Relaxed structures: Hg0.3125Zn0.6875S0.3125Se0.6875/GaAs0.625P0.1875Sb0.1875 on Ge(110)

Each layer is strained to the substrate's lattice, and an alloy is one quasirandom cell.

A superlattice of the two layers (As20Ga32Hg10P6S10Sb6Se22Zn22), relaxed in r2SCAN:
128
Lattice="7.9903 0 0 0 11.3 0 0 0 32.4987" pbc="T T T"
Zn 4.005 11.285 0.846
Hg 0.005 5.557 0.947
Zn 3.999 5.772 0.959
S 2.195 9.765 0.992
S 5.801 9.758 1.019
Hg 7.984 11.192 1
Se 2.189 4.076 1.072
Se 5.808 4.093 1.112
Se 4.012 1.163 3.013
Se 7.972 7.261 3.011
Zn 2.076 8.473 2.961
Zn 2.068 2.613 3.061
Zn 5.919 2.646 3.085
Se 4.014 6.999 3.107
Zn 5.913 8.531 3.066
Se 7.968 1.345 3.244
Se 2.104 4.158 4.943
Se 1.977 9.91 4.937
Hg 7.901 5.595 5.036
Se 5.838 3.987 5.113
S 5.953 9.745 5.111
Zn 4.079 11.122 5.057
Zn 4.03 5.618 5.161
Zn 7.846 11.148 5.177
Se 4.083 1.065 7.144
S 7.845 1.191 7.067
Hg 1.956 2.626 7.072
Zn 5.985 2.569 7.104
S 4.136 6.851 7.146
Hg 2.127 8.415 7.082
Zn 5.858 8.455 7.13
Se 7.856 7.108 7.17
Se 5.873 3.954 9.118
Zn 4.054 5.589 9.139
S 5.84 9.647 9.179
Zn 4.019 11.071 9.216
Hg 7.935 11.119 9.237
Se 2.125 4.092 9.267
Hg 7.94 5.543 9.283
S 2.118 9.771 9.254
Zn 2.088 8.434 11.135
Se 4.035 1.188 11.207
Zn 2.086 2.652 11.232
Zn 5.948 2.675 11.168
Se 4.035 6.953 11.22
Zn 5.914 8.519 11.246
Se 7.975 7.247 11.26
Se 7.989 1.366 11.378
Se 2.006 9.863 13.102
Se 5.859 3.991 13.205
Se 2.149 4.101 13.177
Zn 4.077 11.12 13.235
Hg 7.968 5.533 13.259
Zn 4.035 5.62 13.308
S 5.973 9.761 13.272
Zn 7.902 11.118 13.293
Zn 6.044 2.572 15.188
S 4.118 6.978 15.244
S 7.903 1.143 15.252
Se 4.048 1.167 15.287
Se 7.905 7.133 15.367
Hg 2.134 8.643 15.442
Zn 5.904 8.565 15.362
Hg 1.914 2.828 15.515
Sb 6.023 4.187 17.195
Ga 7.875 0.027 17.324
Ga 4.005 5.766 17.276
P 5.976 9.909 17.326
As 1.984 4.449 17.446
Ga 7.987 5.818 17.394
Ga 4.083 11.296 17.444
As 1.984 10.077 17.502
As 7.984 1.505 19.297
As 4.008 7.187 19.29
Ga 5.972 8.63 19.325
As 4.002 1.521 19.36
Ga 2.014 2.941 19.374
Ga 5.982 2.906 19.424
As 7.975 7.209 19.373
Ga 2.015 8.572 19.406
Ga 0.022 11.299 21.232
Ga 0 5.677 21.289
Ga 3.982 0.18 21.396
As 2.053 4.346 21.388
As 5.938 4.359 21.365
Ga 3.996 5.856 21.373
As 2.061 9.988 21.382
As 5.939 10.009 21.361
Sb 0.012 1.484 23.338
Ga 5.858 2.902 23.312
P 3.985 1.492 23.389
Ga 2.13 2.967 23.419
Sb 0.009 7.211 23.365
P 3.989 7.227 23.372
Ga 2.127 8.662 23.415
Ga 5.868 8.672 23.438
Ga 4.043 0.136 25.384
As 2.071 4.348 25.441
Ga 3.936 5.908 25.365
P 5.945 9.996 25.429
Ga 7.936 0.001 25.458
Sb 5.97 4.336 25.458
Ga 0.112 5.757 25.472
As 2.038 10.008 25.459
As 0.017 1.466 27.426
As 3.998 1.481 27.431
Ga 2.037 2.912 27.439
As 0.012 7.204 27.414
As 3.989 7.207 27.428
Ga 5.966 8.617 27.39
Ga 2.025 8.611 27.482
Ga 5.982 2.848 27.575
Ga 0 5.693 29.342
Ga 0.007 0.001 29.376
As 2.053 4.351 29.439
Ga 3.998 0.159 29.462
As 5.944 4.35 29.506
Ga 4.001 5.84 29.463
As 2.06 9.994 29.498
As 5.941 9.983 29.452
Sb 0.001 1.543 31.423
Ga 2.181 2.893 31.419
Sb 0.007 7.224 31.398
P 4.002 1.425 31.462
Ga 5.818 2.899 31.474
P 3.999 7.096 31.496
Ga 2.181 8.567 31.485
Ga 5.82 8.567 31.481
